Relaxed point defects in Li2MgZnN2 (P-4m2)

Each is one defect in a periodic cell, named by the atoms that it adds and removes. Nearby atoms may have rearranged, and its site needn't be the most stable one. Unless it was free, the lattice is the bulk crystal's, which may come from another functional.

N in place of one Li atom (Li31Mg16N33Zn16, charge -2), relaxed in r2SCAN:
96
Lattice="-6.9469 -6.9469 0 6.9469 -6.9469 0 0 -6.9469 9.7958" pbc="T T T"
Mg -5.37 -8.495 0.027
Mg 5.368 -8.498 0.025
Li -0.001 -6.944 0.026
Li 0.001 -3.498 0.047
N -0.002 -13.072 1.057
N -0.002 -11.534 1.126
N -3.506 -8.676 1.191
N 3.504 -8.676 1.191
N -0.002 -8.579 1.195
N -0.002 -5.271 1.201
N -3.519 -5.236 1.167
N 3.515 -5.236 1.167
N -0.001 -2.007 1.309
Li -1.427 -12.251 2.345
Li 1.431 -12.257 2.338
Zn -3.351 -10.546 2.439
Zn 3.351 -10.547 2.441
Li -5.141 -8.924 2.409
Li 5.143 -8.925 2.408
Zn -3.611 -6.945 2.399
Zn 3.615 -6.943 2.395
Li -1.793 -5.282 2.443
Li 1.797 -5.282 2.445
Zn -0.002 -14.288 2.536
Zn 0.004 -10.187 2.525
Li -1.825 -8.602 2.451
Li 1.833 -8.599 2.454
Zn 0 -6.949 2.494
Zn 0 -3.63 2.481
N -1.735 -13.944 3.733
N 1.732 -13.947 3.73
N -5.178 -10.491 3.695
N 5.175 -10.489 3.695
N -1.735 -10.403 3.726
N 1.734 -10.398 3.725
N -1.761 -6.959 3.696
N 1.757 -6.959 3.697
Li -0.003 -13.914 4.933
Mg -1.738 -12.174 4.86
Mg 1.734 -12.175 4.857
Li -3.469 -10.434 4.901
Li 3.46 -10.433 4.902
Mg -5.217 -8.729 4.88
Mg -1.733 -8.686 4.911
Mg 1.728 -8.685 4.912
Mg 5.211 -8.729 4.881
Li -3.493 -6.988 4.854
Li 3.488 -6.988 4.852
Mg -1.756 -5.24 4.893
Mg 1.751 -5.241 4.894
Li -0.002 -3.522 4.9
Li -0.002 -10.441 4.952
Li -0.003 -6.953 5.022
N -0.002 -15.652 6.086
N -3.447 -12.154 6.073
N -0.001 -12.166 6.089
N 3.443 -12.154 6.073
N -3.491 -8.702 6.075
N -0.002 -8.688 6.12
N 3.486 -8.708 6.077
N -0.003 -5.221 6.097
Zn -0.001 -17.405 7.307
Li -1.713 -15.647 7.329
Li 1.719 -15.648 7.328
Zn -3.432 -13.899 7.275
Zn 3.431 -13.899 7.276
Li -5.156 -12.166 7.315
Li 5.16 -12.167 7.314
Li -1.717 -12.135 7.313
Li 1.721 -12.134 7.312
Zn -3.469 -10.408 7.344
Zn 3.47 -10.408 7.346
Zn 0 -13.886 7.357
Zn 0 -10.376 7.383
Li -1.769 -8.665 7.352
Li 1.774 -8.666 7.355
Zn -0.001 -6.933 7.542
N -5.104 -13.882 8.445
N 5.101 -13.884 8.444
N -1.75 -17.347 8.529
N 1.747 -17.348 8.527
N -1.727 -13.884 8.56
N 1.724 -13.885 8.561
N -1.725 -10.397 8.585
N 1.722 -10.396 8.586
Mg 1.569 -19.176 9.748
Li -0.004 -17.171 9.676
Li -3.496 -13.857 9.719
Li 3.496 -13.859 9.717
Mg -1.57 -19.18 9.75
Mg -1.775 -15.61 9.791
Mg 1.771 -15.612 9.792
Mg -1.744 -12.151 9.778
Mg 1.742 -12.152 9.778
Li -3.438 -10.387 9.79
Li 3.437 -10.388 9.791

N in place of one Li atom (Li31Mg16N33Zn16, charge -4), loosely relaxed in r2SCAN:
96
Lattice="-6.9469 -6.9469 0 6.9469 -6.9469 0 0 -6.9469 9.7958" pbc="T T T"
N 0.006 -13.894 0.022
Mg -1.474 -12.416 0.002
Li 3.477 -10.414 0.004
Mg -5.464 -8.428 0.004
Mg -5.464 -5.466 0.003
Li 3.477 -3.479 0.004
Mg -1.474 -1.477 0.002
Li 0.005 -10.379 0.15
Li 0.003 -3.516 0.148
N -3.495 -8.674 1.195
N 3.494 -8.675 1.196
N -0.002 -8.59 1.228
N -0.003 -5.302 1.228
N -3.496 -5.218 1.195
N 3.493 -5.218 1.196
N 0 -11.772 1.455
N 0 -2.123 1.453
Zn -0.001 -13.893 2.015
Zn -3.634 -6.946 2.346
Zn 3.637 -6.946 2.341
Li -1.652 -12.019 2.447
Li 1.653 -12.02 2.445
Zn -3.477 -10.419 2.446
Zn 3.472 -10.419 2.447
Li -5.297 -8.818 2.446
Li 5.298 -8.819 2.448
Li -1.813 -8.596 2.47
Li 1.815 -8.594 2.471
Zn -0.003 -6.947 2.544
Li -1.814 -5.296 2.469
Li 1.815 -5.298 2.471
Zn -0.001 -10.21 2.586
Zn -0.002 -3.683 2.585
N -1.747 -13.894 3.655
N 1.742 -13.894 3.653
N -5.174 -10.479 3.739
N 5.169 -10.478 3.74
N -1.778 -10.361 3.74
N 1.773 -10.359 3.74
N -1.749 -6.946 3.732
N 1.74 -6.946 3.733
Li -0.002 -13.894 4.632
Li -3.476 -6.946 4.794
Li 3.472 -6.946 4.788
Mg -5.21 -12.168 4.927
Mg -1.727 -12.154 4.863
Mg 1.722 -12.154 4.86
Mg 5.204 -12.167 4.927
Li -3.477 -10.42 4.902
Li 3.47 -10.419 4.903
Mg -5.225 -8.685 4.862
Mg -1.742 -8.672 4.927
Mg 1.737 -8.671 4.928
Mg 5.22 -8.686 4.864
Li -0.001 -17.367 5.008
Li -0.001 -10.418 5.008
Li -0.001 -6.946 5.195
N -3.416 -12.119 6.049
N -0.002 -15.634 6.058
N -0.002 -12.152 6.056
N 3.41 -12.123 6.051
N -3.536 -8.717 6.051
N -0.002 -8.698 6.135
N 3.531 -8.721 6.05
N -0.002 -5.194 6.132
Zn -3.273 -13.894 7.204
Zn 3.27 -13.893 7.212
Li -1.65 -15.705 7.325
Li 1.653 -15.704 7.323
Zn -0.001 -13.893 7.252
Li -5.079 -12.237 7.348
Li 5.082 -12.238 7.349
Li -1.65 -12.083 7.323
Li 1.652 -12.083 7.322
Li -1.867 -8.603 7.349
Zn -3.476 -10.42 7.353
Zn 3.474 -10.421 7.353
Zn -0.002 -10.264 7.449
Li 1.87 -8.605 7.35
Zn -0.001 -17.525 7.451
Zn -0.002 -6.948 7.818
N -4.832 -13.894 8.334
N 4.83 -13.894 8.333
N -1.729 -17.385 8.593
N 1.726 -17.383 8.593
N -1.65 -13.893 8.56
N 1.646 -13.892 8.562
N -1.73 -10.403 8.592
N 1.727 -10.404 8.592
Li -3.437 -13.895 9.643
Li 3.44 -13.893 9.643
Mg -1.737 -15.628 9.793
Mg 1.736 -15.625 9.794
Li -0.002 -13.893 9.794
Mg -1.738 -12.159 9.794
Mg 1.735 -12.161 9.795

N in place of one Li atom (Li31Mg16N33Zn16, charge +1, atomic moments summing to 0.6 μB), loosely relaxed in r2SCAN:
96
Lattice="-6.9469 -6.9469 0 6.9469 -6.9469 0 0 -6.9469 9.7958" pbc="T T T"
Li 0.002 -6.95 0.029
Li 0.004 -3.515 0.056
N -0.017 -12.909 1.089
N 0.009 -11.689 1.117
N -3.514 -8.684 1.186
N 3.505 -8.685 1.186
N -0.005 -8.644 1.196
N -0.001 -5.266 1.212
N -3.522 -5.228 1.186
N 3.516 -5.229 1.184
N -0.005 -1.933 1.307
Zn -3.435 -10.472 2.428
Zn 3.436 -10.473 2.431
Li -5.151 -8.866 2.405
Li 5.148 -8.87 2.403
Li -1.829 -8.61 2.424
Li 1.829 -8.615 2.426
Zn -3.538 -6.973 2.417
Zn 3.536 -6.975 2.416
Li -1.779 -5.266 2.433
Li 1.781 -5.265 2.431
Li -1.726 -12.19 2.453
Li 1.725 -12.187 2.455
Zn 0.002 -6.946 2.495
Zn 0.002 -3.599 2.48
Zn -0.002 -14.324 2.623
Zn -0.002 -10.087 2.621
N -1.706 -13.913 3.671
N 1.704 -13.913 3.673
N -5.173 -10.47 3.674
N 5.173 -10.47 3.674
N -1.708 -10.439 3.662
N 1.706 -10.441 3.664
N -1.766 -6.973 3.669
N 1.767 -6.974 3.669
Mg -1.723 -12.176 4.904
Mg 1.721 -12.176 4.904
Li -3.466 -10.447 4.893
Li 3.476 -10.445 4.897
Mg -5.214 -8.726 4.877
Mg -1.73 -8.693 4.895
Mg 1.729 -8.691 4.896
Mg 5.214 -8.725 4.877
Li -3.475 -6.973 4.873
Li 3.483 -6.972 4.874
Mg -1.747 -5.241 4.859
Mg 1.746 -5.241 4.86
Li 0.004 -3.51 4.888
Li 0.005 -13.906 4.985
Li 0.004 -10.452 5.008
Li 0.003 -6.962 5.008
N -0.002 -15.65 6.085
N -3.458 -12.164 6.072
N -0.002 -12.17 6.114
N 3.452 -12.162 6.07
N -3.485 -8.714 6.074
N -0.002 -8.699 6.113
N 3.482 -8.699 6.074
N -0.003 -5.223 6.078
Li -5.2 -12.19 7.245
Li 5.198 -12.19 7.243
Zn -0.001 -17.407 7.283
Li -1.722 -15.653 7.325
Li 1.715 -15.655 7.327
Zn -3.429 -13.897 7.301
Zn 3.424 -13.897 7.298
Li -1.711 -12.142 7.342
Li 1.707 -12.139 7.341
Zn -3.462 -10.431 7.334
Zn 3.459 -10.428 7.335
Li -1.773 -8.673 7.332
Li 1.764 -8.672 7.334
Zn -0.003 -13.898 7.38
Zn -0.003 -10.383 7.402
Zn 0 -6.955 7.504
N -5.137 -13.884 8.494
N 5.135 -13.884 8.49
N -1.724 -17.362 8.558
N 1.724 -17.363 8.558
N -1.735 -13.901 8.574
N 1.734 -13.901 8.571
N -1.731 -10.4 8.595
N 1.731 -10.397 8.595
Mg -5.111 -12.186 9.635
Mg 5.107 -12.186 9.634
Li -0.001 -17.175 9.678
Mg -1.776 -15.618 9.784
Mg 1.771 -15.619 9.784
Li -3.471 -13.93 9.757
Li 3.475 -13.933 9.755
Mg -1.742 -12.166 9.78
Mg 1.74 -12.166 9.778
Li -3.395 -10.345 9.792
Li 3.401 -10.345 9.793
Mg -1.597 -8.566 9.786
Mg 1.591 -8.563 9.79

N in place of one Li atom (Li31Mg16N33Zn16, charge -1, atomic moments summing to 0.7 μB), loosely relaxed in r2SCAN:
96
Lattice="-6.9469 -6.9469 0 6.9469 -6.9469 0 0 -6.9469 9.7958" pbc="T T T"
Mg -5.361 -8.521 0.005
Li 0.003 -6.948 0.027
Li 3.412 -3.415 0
Mg -1.605 -1.614 0.006
Li 0.01 -3.506 0.051
N 0.062 -12.982 1.109
N 0.012 -11.579 1.134
N -3.505 -8.676 1.189
N 3.498 -8.684 1.192
N 0.001 -8.605 1.193
N 0.001 -5.268 1.203
N -3.523 -5.233 1.171
N 3.525 -5.236 1.178
N -0.005 -1.97 1.299
Li -1.5 -12.228 2.375
Li 1.58 -12.206 2.401
Zn -3.385 -10.524 2.444
Zn 3.388 -10.515 2.431
Li -5.152 -8.895 2.399
Li 5.139 -8.907 2.405
Li -1.836 -8.598 2.445
Li 1.818 -8.611 2.438
Zn -3.584 -6.953 2.399
Zn 3.579 -6.951 2.418
Li -1.788 -5.274 2.438
Li 1.786 -5.275 2.44
Zn -0.03 -10.159 2.549
Zn -0.002 -6.948 2.488
Zn -0.002 -3.612 2.475
Zn -0.037 -14.289 2.56
N -1.736 -13.937 3.723
N 1.709 -13.93 3.693
N -5.18 -10.479 3.686
N 5.172 -10.482 3.685
N -1.736 -10.414 3.711
N 1.711 -10.425 3.685
N -1.766 -6.962 3.685
N 1.758 -6.965 3.687
Li -0.013 -13.91 4.946
Mg -1.744 -12.174 4.874
Mg 1.724 -12.177 4.877
Li -3.473 -10.432 4.903
Li 3.467 -10.443 4.898
Mg -5.219 -8.719 4.872
Mg -1.735 -8.686 4.904
Mg 1.726 -8.698 4.898
Mg 5.209 -8.73 4.881
Li -3.489 -6.979 4.857
Li 3.482 -6.99 4.864
Mg -1.751 -5.24 4.882
Mg 1.749 -5.239 4.884
Li 0 -3.518 4.897
Li -0.013 -10.447 4.965
Li 0.002 -6.956 5.016
N -0.002 -15.653 6.084
N -3.454 -12.157 6.073
N -0.005 -12.168 6.096
N 3.449 -12.161 6.075
N -3.489 -8.695 6.074
N -0.003 -8.692 6.115
N 3.483 -8.718 6.073
N -0.003 -5.223 6.093
Zn 0.009 -17.406 7.304
Li -1.715 -15.653 7.328
Li 1.725 -15.647 7.32
Zn -3.432 -13.903 7.281
Zn 3.437 -13.897 7.292
Li -5.163 -12.174 7.298
Li 5.185 -12.174 7.299
Li -1.717 -12.14 7.319
Li 1.717 -12.141 7.322
Zn -3.467 -10.414 7.339
Zn 3.467 -10.42 7.345
Li -1.763 -8.665 7.343
Li 1.775 -8.671 7.339
Zn -0.001 -13.894 7.362
Zn 0 -10.382 7.385
Zn 0.007 -6.942 7.531
N -1.738 -17.357 8.548
N 1.748 -17.355 8.53
N -5.108 -13.885 8.454
N 5.128 -13.882 8.488
N -1.727 -13.89 8.562
N 1.732 -13.889 8.565
N -1.727 -10.402 8.585
N 1.725 -10.401 8.587
Li 0.016 -17.179 9.682
Li -3.487 -13.881 9.723
Li 3.491 -13.892 9.742
Mg -5.31 -12.219 9.723
Mg 5.272 -12.195 9.725
Mg -1.769 -15.613 9.785
Mg 1.774 -15.615 9.779
Mg -1.743 -12.157 9.779
Mg 1.749 -12.16 9.78
Li -3.437 -10.391 9.783

N in place of one Li atom (Li31Mg16N33Zn16, charge -3, atomic moments summing to 0.8 μB), loosely relaxed in r2SCAN:
96
Lattice="-6.9469 -6.9469 0 6.9469 -6.9469 0 0 -6.9469 9.7958" pbc="T T T"
Li -3.468 -10.428 0.005
Li 3.477 -10.413 0.005
Mg -5.44 -8.45 0
N -6.925 -6.956 0.006
Li -0.002 -6.946 0.009
Mg -5.442 -5.449 0.002
Li 0.003 -10.393 0.161
Li 0.002 -3.501 0.16
N -3.503 -8.672 1.187
N 3.5 -8.67 1.188
N -0.002 -8.618 1.227
N -0.002 -5.274 1.227
N -3.503 -5.221 1.187
N 3.5 -5.222 1.188
N -0.001 -11.843 1.46
N -0.002 -2.052 1.461
Zn 0.005 -13.893 2.085
Zn -3.609 -6.947 2.349
Zn 3.612 -6.946 2.345
Zn -3.475 -10.421 2.443
Zn 3.472 -10.417 2.443
Li -1.675 -12.041 2.454
Li 1.678 -12.04 2.452
Li -5.271 -8.799 2.453
Li 5.273 -8.798 2.455
Li -1.804 -8.609 2.464
Li 1.805 -8.606 2.465
Zn -0.003 -6.947 2.533
Li -1.806 -5.283 2.463
Li 1.807 -5.286 2.465
Zn -0.002 -10.25 2.598
Zn -0.002 -3.644 2.6
N 1.735 -13.893 3.648
N -1.742 -13.893 3.653
N -5.178 -10.473 3.732
N 5.172 -10.47 3.733
N -1.775 -10.368 3.733
N 1.769 -10.366 3.732
N -1.75 -6.946 3.718
N 1.741 -6.946 3.72
Li -0.004 -13.894 4.672
Li -3.478 -6.945 4.789
Li 3.472 -6.946 4.781
Mg -5.209 -12.168 4.92
Mg -1.727 -12.153 4.87
Mg 1.721 -12.153 4.867
Mg 5.203 -12.167 4.92
Li -3.478 -10.419 4.902
Li 3.469 -10.419 4.902
Mg -5.226 -8.685 4.869
Mg -1.744 -8.671 4.92
Mg 1.737 -8.671 4.921
Mg 5.22 -8.686 4.871
Li -0.002 -17.369 5.022
Li -0.002 -10.416 5.021
Li -0.002 -6.946 5.145
N -0.003 -15.637 6.07
N -3.424 -12.119 6.057
N -0.003 -12.149 6.069
N 3.416 -12.124 6.056
N -3.53 -8.714 6.056
N -0.003 -8.683 6.141
N 3.524 -8.719 6.058
N -0.003 -5.207 6.139
Zn -3.298 -13.892 7.193
Zn 3.297 -13.892 7.202
Li -1.659 -15.701 7.327
Li 1.661 -15.699 7.326
Zn -0.002 -13.893 7.266
Li -5.093 -12.216 7.341
Li 5.094 -12.219 7.34
Li -1.658 -12.085 7.327
Li 1.66 -12.087 7.325
Li -1.857 -8.622 7.341
Li 1.858 -8.625 7.341
Zn -3.476 -10.418 7.357
Zn 3.474 -10.422 7.357
Zn -0.001 -17.508 7.454
Zn -0.002 -10.279 7.453
Zn -0.002 -6.952 7.73
N -4.888 -13.893 8.329
N 4.886 -13.893 8.332
N -1.725 -17.397 8.601
N 1.723 -17.395 8.602
N -1.676 -13.893 8.559
N 1.668 -13.892 8.56
N -1.726 -10.39 8.601
N 1.724 -10.392 8.601
Li -3.446 -13.894 9.647
Li 3.449 -13.893 9.647
Mg -1.74 -15.633 9.791
Mg 1.738 -15.63 9.792
Mg 5.458 -12.403 9.793
Mg -1.741 -12.153 9.791
Mg 1.738 -12.156 9.791
Mg -1.492 -8.442 9.792

N in place of one Li atom (Li31Mg16N33Zn16, charge +3, atomic moments summing to 0.8 μB), loosely relaxed in r2SCAN:
96
Lattice="-6.9469 -6.9469 0 6.9469 -6.9469 0 0 -6.9469 9.7958" pbc="T T T"
N -0.398 -13.495 0.003
Li 3.462 -10.407 0.019
Li -3.721 -10.181 0.019
Mg -1.745 -8.682 0.001
Mg 1.746 -8.705 0
Li 0.001 -6.949 0.013
Mg -1.746 -5.205 0.001
Mg 1.726 -5.208 0
Mg 1.52 -1.523 0.005
Li 3.443 -6.97 0.06
Li 0.065 -3.52 0.113
Mg -1.664 -1.824 0.155
N -0.169 -12.476 0.762
N -0.003 -8.722 1.198
N 3.487 -8.677 1.208
N -3.531 -8.649 1.183
N -0.01 -5.253 1.216
N -3.539 -5.215 1.182
N 3.419 -5.218 1.256
N -0.014 -1.895 1.355
Li 1.621 -12.181 2.419
Li -5.156 -8.855 2.412
Li -1.89 -8.6 2.442
Li 1.846 -8.632 2.445
Zn -0.011 -6.961 2.438
Zn -3.578 -6.941 2.357
Li -1.674 -12.214 2.475
Zn -3.46 -10.47 2.47
Zn 3.43 -10.496 2.454
Li 5.113 -8.805 2.517
Zn 3.498 -6.951 2.472
Li -1.78 -5.277 2.451
Li 1.73 -5.251 2.454
Zn -0.029 -3.595 2.545
Zn -0.003 -14.27 2.666
Zn -0.023 -10.035 2.703
N -1.712 -13.908 3.687
N 1.702 -13.891 3.669
N -5.19 -10.454 3.704
N 5.172 -10.464 3.705
N -1.722 -10.423 3.681
N 1.698 -10.427 3.677
N -1.756 -6.962 3.661
N 1.752 -6.971 3.676
Li -3.457 -6.962 4.762
Li -0.013 -6.948 4.815
Mg -1.717 -12.16 4.912
Mg 1.715 -12.164 4.893
Li -6.923 -10.454 4.948
Li -3.473 -10.431 4.925
Li 3.483 -10.425 4.908
Mg -5.223 -8.7 4.882
Mg -1.739 -8.67 4.904
Mg 1.745 -8.679 4.915
Mg 5.23 -8.723 4.921
Li 3.504 -6.975 4.877
Mg -1.744 -5.237 4.881
Mg 1.769 -5.239 4.873
Li -0.001 -13.886 5.004
Li 0.009 -10.442 5.065
N 0.013 -15.652 6.119
N 3.467 -12.176 6.116
N -3.438 -12.129 6.091
N 0.005 -12.146 6.134
N -0.011 -8.653 6.129
N 3.497 -8.707 6.094
N -3.477 -8.649 6.122
N 0.005 -5.24 6.109
Zn 3.079 -13.874 7.108
Zn 0.365 -6.948 7.14
Zn -0.002 -17.397 7.343
Li -1.702 -15.629 7.347
Zn -3.356 -13.869 7.263
Li 5.255 -12.213 7.319
Li -5.096 -12.066 7.283
Li -1.675 -12.11 7.349
Li 1.676 -15.738 7.359
Zn 0.001 -13.884 7.367
Li 1.645 -12.01 7.357
Zn -3.411 -10.379 7.365
Zn 3.509 -10.442 7.35
Li 1.906 -8.736 7.393
Li -1.722 -8.576 7.38
Zn -0.009 -10.318 7.455
N -5.06 -13.886 8.445
N -1.736 -17.322 8.538
N 1.725 -17.389 8.585
N -1.702 -13.89 8.582
N 1.763 -13.9 8.6
N -1.736 -10.36 8.615
N 1.698 -10.371 8.611
N 5.535 -13.729 9.02
Mg -5.123 -12.233 9.64
Li -3.429 -13.954 9.713
Li 0.018 -17.351 9.774
Mg 4.915 -11.872 9.794

N in place of one Mg atom (Li32Mg15N33Zn16, charge +1), loosely relaxed in r2SCAN:
96
Lattice="-6.9469 -6.9469 0 6.9469 -6.9469 0 0 -6.9469 9.7958" pbc="T T T"
Li -3.476 -10.405 0.003
Li -0.345 -10.112 0.018
Li 0.004 -6.953 0.001
Li 3.497 -7.013 0.015
Li -4.354 -6.071 0.008
Mg -1.724 -5.262 0.013
N 1.144 -11.717 0.124
Mg 1.69 -8.667 0.141
Li -3.579 -3.646 0.059
N 0.036 -11.815 0.914
N 3.478 -8.703 1.219
N -0.085 -8.588 1.229
N 0.055 -5.217 1.208
N 3.544 -5.245 1.187
N 0.026 -1.738 1.196
N -3.512 -8.757 1.273
N -3.29 -5.19 1.345
Li 1.763 -12.123 2.204
Li -1.58 -12.153 2.379
Zn -3.426 -10.492 2.421
Li -5.094 -8.769 2.44
Li -1.794 -8.664 2.44
Li 5.171 -8.748 2.436
Zn -3.434 -6.936 2.357
Zn 0.046 -3.494 2.437
Zn 3.527 -10.464 2.475
Zn 0.032 -10.159 2.541
Li 1.887 -8.623 2.53
Zn 0.016 -6.94 2.467
Zn 3.539 -6.904 2.468
Li -1.657 -5.21 2.464
Li 1.755 -5.233 2.492
Zn 0.058 -14.202 2.609
N -1.666 -13.91 3.669
N 1.75 -13.938 3.663
N -5.175 -10.464 3.696
N -1.685 -10.454 3.655
N 1.74 -10.405 3.65
N 5.264 -10.421 3.699
N -1.712 -6.972 3.708
N 1.784 -6.94 3.718
Mg 1.763 -12.175 4.807
Li -3.464 -10.458 4.807
Mg -1.7 -15.661 4.899
Mg -1.684 -12.176 4.87
Li 0.045 -10.45 4.94
Li 3.494 -10.417 4.903
Mg -5.184 -8.73 4.886
Mg -1.701 -8.714 4.882
Mg 1.755 -8.682 4.912
Li -3.445 -6.969 4.852
Li 0.007 -6.961 4.889
Mg -1.734 -5.221 4.865
Li 0.041 -3.514 4.854
Li -3.438 -13.918 4.953
Li 0.045 -13.896 4.982
Mg -5.181 -12.177 4.981
N 0.047 -15.687 6.133
N -3.414 -12.16 6.116
N 0.049 -12.188 6.082
N 3.476 -12.199 6.069
N -3.455 -8.749 6.115
N 0.007 -8.728 6.084
N 3.504 -8.703 6.077
N -0.009 -5.203 6.137
Zn -3.124 -10.475 7.159
Zn -0.275 -17.398 7.252
Li 1.758 -15.694 7.329
Zn 3.454 -13.944 7.338
Li -1.628 -12.273 7.334
Li 5.17 -12.305 7.251
Li 1.764 -12.17 7.288
Zn 0.031 -10.455 7.348
Zn 3.471 -10.436 7.32
Li 1.758 -8.75 7.319
Zn 0.056 -6.995 7.312
Li -1.762 -15.566 7.351
Zn -3.48 -13.912 7.436
Zn 0.068 -13.938 7.372
Li -1.658 -8.63 7.356
Li -5.251 -12.16 7.626
N -5.225 -14.058 8.438
N -1.659 -13.854 8.508
N -1.83 -17.288 8.559
N 1.77 -13.996 8.595
N 5.227 -13.898 8.56
N 1.749 -10.474 8.574
N -1.724 -10.442 8.583
N 1.395 -17.604 9.105
Mg 5.131 -12.13 9.645
Li -6.781 -13.761 9.74
Mg -5.161 -15.63 9.767
Mg -1.974 -15.382 9.793
Mg 1.773 -12.198 9.789
Li 0.035 -10.45 9.792
Mg -1.718 -8.696 9.79

N in place of one Mg atom (Li32Mg15N33Zn16, charge -1, atomic moments summing to 1.4 μB), loosely relaxed in r2SCAN:
96
Lattice="-6.9469 -6.9469 0 6.9469 -6.9469 0 0 -6.9469 9.7958" pbc="T T T"
Li -3.42 -10.436 0.015
Li 3.527 -6.931 0.015
Mg 1.764 -5.21 0.003
Li 2.87 -10.841 0.098
Li -4.077 -6.525 0.097
N 0.524 -12.157 0.421
N -3.49 -8.709 1.23
N 0.002 -8.675 1.178
N 3.457 -8.659 1.228
N 0.026 -5.21 1.198
N 3.511 -5.21 1.2
N 0.003 -1.744 1.178
N -3.354 -5.21 1.322
N -0.19 -12.156 1.493
Li 1.784 -12.157 2.246
Zn 3.537 -10.436 2.428
Li -5.151 -8.684 2.407
Li -1.776 -8.667 2.417
Li 1.797 -8.683 2.407
Li 5.171 -8.7 2.416
Zn 0.03 -6.954 2.419
Zn -3.411 -6.932 2.428
Li -1.667 -5.21 2.435
Zn 0.031 -3.466 2.418
Li -1.822 -12.156 2.497
Zn -3.489 -10.421 2.465
Zn 3.46 -6.945 2.463
Li 1.737 -5.211 2.54
Zn -0.015 -14.085 2.568
Zn -0.015 -10.229 2.571
N 1.742 -13.91 3.636
N 1.743 -10.404 3.636
N -1.728 -13.901 3.681
N -5.189 -10.446 3.701
N -1.728 -10.414 3.682
N 5.248 -10.412 3.664
N -1.699 -6.955 3.664
N 1.758 -6.922 3.702
Mg 1.762 -12.158 4.809
Li 0.023 -6.923 4.833
Li 0.023 -3.498 4.832
Li -3.423 -13.892 4.939
Mg -1.678 -12.158 4.893
Li -3.423 -10.423 4.94
Li 3.492 -10.414 4.886
Mg -5.182 -8.698 4.863
Mg -1.713 -8.673 4.876
Mg 1.765 -8.67 4.864
Mg 5.234 -8.694 4.875
Li -3.454 -6.954 4.885
Mg -1.74 -5.21 4.862
Li 0.04 -13.895 4.951
Li 0.041 -10.42 4.952
Mg -5.169 -12.158 5.096
N 0.02 -15.598 6.045
N 0.02 -8.716 6.046
N -3.361 -12.157 6.086
N 0.06 -12.158 6.059
N 3.487 -12.157 6.054
N -3.445 -8.653 6.057
N 3.502 -8.714 6.056
N -0.047 -5.21 6.084
Zn 0.073 -17.316 7.234
Zn 0.073 -6.998 7.234
Li -1.725 -15.584 7.314
Li 1.791 -15.559 7.287
Zn 0.033 -13.868 7.341
Zn 3.529 -13.888 7.327
Li -1.707 -12.158 7.324
Li 1.792 -12.156 7.312
Li 5.279 -12.157 7.3
Zn 0.032 -10.449 7.344
Zn 3.53 -10.426 7.327
Li 1.79 -8.755 7.287
Li -1.726 -8.731 7.314
Zn -3.518 -13.835 7.39
Zn -3.521 -10.482 7.392
Li -5.55 -12.157 8.307
N 1.724 -17.148 8.444
N -5.221 -14.111 8.443
N -1.679 -13.864 8.524
N -1.681 -10.452 8.524
N -1.721 -17.341 8.574
N 5.226 -13.92 8.574
N 1.777 -13.842 8.558
N 1.776 -10.471 8.558
Li 0.088 -17.241 9.638
Li 0.088 -7.072 9.637
Mg 1.793 -15.552 9.737
Mg 5.208 -12.157 9.713
Mg 1.794 -8.761 9.737
Mg -1.826 -15.526 9.761
Li 0.001 -13.862 9.77
Mg -1.78 -12.157 9.776
Li 0 -10.452 9.769
Mg -1.826 -8.789 9.761

N in place of one Mg atom (Li32Mg15N33Zn16, charge -3), loosely relaxed in r2SCAN:
96
Lattice="-6.9469 -6.9469 0 6.9469 -6.9469 0 0 -6.9469 9.7958" pbc="T T T"
Li -3.356 -10.496 0.028
Li 3.591 -6.871 0.028
Mg 1.777 -5.21 0
Li 2.418 -11.053 0.214
Li -4.528 -6.314 0.213
N 0.687 -12.156 0.392
N -3.469 -8.736 1.239
N 0.024 -8.662 1.175
N 3.478 -8.631 1.238
N 0.029 -5.21 1.185
N 3.486 -5.21 1.217
N 0.025 -1.758 1.174
N -3.327 -5.21 1.331
N -0.246 -12.157 1.597
Li 1.675 -12.156 2.167
Zn 3.539 -10.435 2.387
Li -1.748 -8.693 2.425
Li 1.757 -8.733 2.388
Li 5.2 -8.672 2.425
Li -5.19 -8.637 2.388
Zn 0.034 -6.96 2.405
Zn -3.41 -6.931 2.387
Li -1.654 -5.211 2.42
Zn 0.033 -3.46 2.405
Zn -0.055 -13.938 2.511
Li -1.862 -12.158 2.469
Zn -3.503 -10.413 2.494
Zn -0.057 -10.376 2.51
Zn 3.443 -6.955 2.494
Li 1.737 -5.209 2.552
N 1.76 -13.928 3.638
N 1.76 -10.386 3.637
N -1.764 -13.921 3.731
N -5.199 -10.451 3.726
N -1.765 -10.393 3.731
N 5.26 -10.419 3.662
N -1.687 -6.948 3.661
N 1.747 -6.916 3.726
Mg 1.764 -12.158 4.762
Mg -5.167 -8.692 4.848
Mg 1.779 -8.675 4.848
Li 0.033 -6.918 4.832
Li 0.034 -3.502 4.831
Li 0.037 -13.908 4.911
Mg -1.682 -12.157 4.875
Li 0.037 -10.406 4.91
Li 3.489 -10.419 4.865
Mg -1.712 -8.658 4.874
Mg 5.235 -8.708 4.873
Li -3.458 -6.949 4.865
Mg -1.724 -5.21 4.868
Li -3.407 -13.905 4.994
Li -3.406 -10.41 4.995
Mg -5.16 -12.157 5.114
N 0.03 -15.597 6.032
N 0.075 -12.157 6.033
N 3.493 -12.157 6.039
N 0.031 -8.717 6.033
N 3.514 -8.74 6.046
N -3.432 -8.629 6.047
N -3.344 -12.157 6.111
N -0.039 -5.211 6.101
Zn 0.056 -17.288 7.255
Li -1.737 -15.568 7.308
Li 1.832 -15.565 7.255
Zn 0.061 -13.88 7.317
Zn 3.547 -13.887 7.32
Li -1.649 -12.157 7.302
Li 1.809 -12.158 7.283
Li 5.29 -12.158 7.337
Zn 0.064 -10.436 7.317
Zn 3.547 -10.43 7.32
Li -1.736 -8.748 7.308
Li 1.834 -8.749 7.255
Zn 0.055 -7.029 7.258
Zn -3.502 -13.776 7.476
Zn -3.502 -10.538 7.477
Li -5.682 -12.157 8.309
N 1.742 -17.122 8.402
N -5.204 -14.138 8.402
N -1.641 -13.863 8.5
N 1.791 -13.833 8.54
N -1.639 -10.452 8.5
N 1.792 -10.481 8.54
N -1.713 -17.333 8.564
N 5.233 -13.927 8.565
Li 0.141 -17.312 9.679
Mg 1.833 -15.546 9.717
Li -6.806 -13.948 9.681
Mg 1.833 -8.768 9.717
Mg -1.52 -19.104 9.792
Mg -1.802 -15.525 9.76
Li 0.004 -13.849 9.751
Mg -1.836 -12.157 9.754
Li 0.005 -10.465 9.751
Mg -1.802 -8.79 9.76
